Relaxed crystal structures

Cu2AlBS4 (I-4), relaxed in r2SCAN+rVV10:
{"group": "I-4", "cell": {"a": 5.103, "c": 9.831}, "sites": [["Cu", "2a", 0, 0, 0], ["Cu", "2c", 0, 0.5, 0.25], ["Al", "2d", 0, 0.5, 0.75], ["B", "2b", 0, 0, 0.5], ["S", "8g", 0.2801, 0.2794, 0.1138]]}

Cu2AlBS4 (P2221), no spin, relaxed in r2SCAN+rVV10:
{"group": "P222_1", "cell": {"a": 5.178, "b": 9.865, "c": 5.014}, "sites": [["Cu", "2c", 0, 0.1162, 0.25], ["Cu", "2d", 0.5, 0.3612, 0.25], ["Al", "2c", 0, 0.6389, 0.25], ["B", "2d", 0.5, 0.8903, 0.25], ["S", "2a", 0.7041, 0, 0], ["S", "2b", 0.7582, 0.5, 0], ["S", "4e", 0.2761, 0.2247, 0.967]]}

Cu2VPN4 (I-4), relaxed in r2SCAN+rVV10:
{"group": "I-4", "cell": {"a": 4.394, "c": 8.421}, "sites": [["Cu", "2a", 0, 0, 0], ["Cu", "2c", 0, 0.5, 0.25], ["V", "2d", 0, 0.5, 0.75], ["P", "2b", 0, 0, 0.5], ["N", "8g", 0.3066, 0.2693, 0.1161]]}

Cu2TaPN4 (I-4), relaxed in r2SCAN+rVV10:
{"group": "I-4", "cell": {"a": 4.457, "c": 8.784}, "sites": [["Cu", "2a", 0, 0, 0], ["Cu", "2c", 0, 0.5, 0.25], ["Ta", "2d", 0, 0.5, 0.75], ["P", "2b", 0, 0, 0.5], ["N", "8g", 0.3002, 0.2811, 0.1114]]}

Cu2TaPN4 (Pc), relaxed in r2SCAN+rVV10:
{"group": "Pn", "cell": {"a": 6.275, "b": 5.366, "c": 5.208, "beta": 89.55}, "sites": [["Cu", "2a", 0.623, 0.8153, 0.995], ["Cu", "2a", 0.8526, 0.3461, 0.9961], ["Ta", "2a", 0.3825, 0.3366, -0.0103], ["P", "2a", 0.1233, 0.8432, -0.0136], ["N", "2a", 0.1124, 0.8252, 0.3018], ["N", "2a", 0.4128, 0.2936, 0.3616], ["N", "2a", 0.6336, 0.8662, 0.3938], ["N", "2a", 0.832, 0.3155, 0.3848]]}

Cu2NbPN4 (Pc), relaxed in r2SCAN+rVV10:
{"group": "Pn", "cell": {"a": 6.245, "b": 5.388, "c": 5.201, "beta": 89.48}, "sites": [["Cu", "2a", 0.623, 0.822, 0.995], ["Cu", "2a", 0.8576, 0.3413, 0.9952], ["Nb", "2a", 0.382, 0.3369, -0.0091], ["P", "2a", 0.1236, 0.8415, -0.0134], ["N", "2a", 0.1145, 0.8255, 0.303], ["N", "2a", 0.4115, 0.2977, 0.3656], ["N", "2a", 0.6325, 0.8695, 0.3918], ["N", "2a", 0.8337, 0.3153, 0.3838]]}

Cu2AlBS4 (I-42m), relaxed in r2SCAN+rVV10:
{"group": "I-42m", "cell": {"a": 4.98, "c": 10.305}, "sites": [["Al", "2a", 0, 0, 0], ["B", "2b", 0, 0, 0.5], ["Cu", "4d", 0, 0.5, 0.25], ["S", "8i", 0.2786, 0.2786, 0.1142]]}

Cu2AlBS4 (Pc), relaxed in r2SCAN+rVV10:
{"group": "Pn", "cell": {"a": 7.135, "b": 6.097, "c": 5.893, "beta": 90.22}, "sites": [["Cu", "2a", 0.623, 0.8477, 0.997], ["Cu", "2a", 0.8721, 0.3293, 1.0031], ["Al", "2a", 0.3687, 0.3205, -0.006], ["B", "2a", 0.1211, 0.823, -0.0087], ["S", "2a", 0.1222, 0.8179, 0.3217], ["S", "2a", 0.3965, 0.3184, 0.3793], ["S", "2a", 0.6188, 0.8778, 0.3808], ["S", "2a", 0.8456, 0.3236, 0.3836]]}

Cu2AlBS4 (Pmn21), relaxed in r2SCAN+rVV10:
{"group": "Pmn2_1", "cell": {"a": 6.937, "b": 6.244, "c": 5.905}, "sites": [["Cu", "4b", 0.2548, 0.3266, 0], ["Al", "2a", 0, 0.8561, -0.0148], ["B", "2a", 0, 0.1692, 0.486], ["S", "4b", 0.2266, 0.3263, 0.3791], ["S", "2a", 0, 0.8819, 0.3699], ["S", "2a", 0, 0.1768, 0.8149]]}
